Relaxed point defects in Pt2TeSb3 (Pm)

Each is one defect in a periodic cell, named by the atoms that it adds and removes. Nearby atoms may have rearranged, and its site needn't be the most stable one. Unless it was free, the lattice is the bulk crystal's, which may come from another functional.

One interstitial H atom (HPt12Sb18Te6), relaxed in r2SCAN+rVV10 with the lattice free:
37
Lattice="-5.3429 -0.0051 6.4568 -10.7736 -0.0797 -0.1095 -5.4362 -12.5037 6.3896" pbc="T T T"
Te -4.227 -4.174 2.288
H -8.95 -3.036 2.6
Pt -13.386 -2.17 3.132
Pt -7.868 -1.98 3.218
Sb -6.614 -4.196 3.933
Sb -12.034 -4.283 3.996
Sb -11.888 -0.104 4.029
Sb -14.589 -10.508 5.5
Sb -14.643 -6.366 5.464
Sb -9.253 -6.326 5.513
Sb -14.579 -2.206 5.55
Sb -9.228 -10.47 5.554
Sb -9.16 -2.118 5.561
Pt -16.116 -12.578 6.314
Pt -16.149 -8.45 6.279
Pt -10.789 -8.396 6.313
Pt -10.741 -4.223 6.31
Pt -5.467 -4.216 6.283
Pt -10.686 -0.053 6.39
Sb -12.283 -6.302 7.139
Sb -12.278 -10.475 7.172
Sb -6.893 -10.437 7.221
Sb -6.952 -6.316 7.184
Sb -12.22 -2.132 7.197
Sb -6.841 -2.091 7.244
Te -15.272 -4.702 8.595
Te -14.951 -12.518 8.748
Te -14.952 -8.42 8.711
Te -9.587 -8.38 8.747
Te -9.568 -12.499 8.759
Pt -18.757 -10.516 9.553
Pt -13.362 -10.455 9.625
Pt -13.371 -6.333 9.585
Pt -8.061 -6.287 9.64
Sb -17.324 -8.42 10.402
Sb -11.84 -12.458 10.515
Sb -11.909 -8.377 10.479
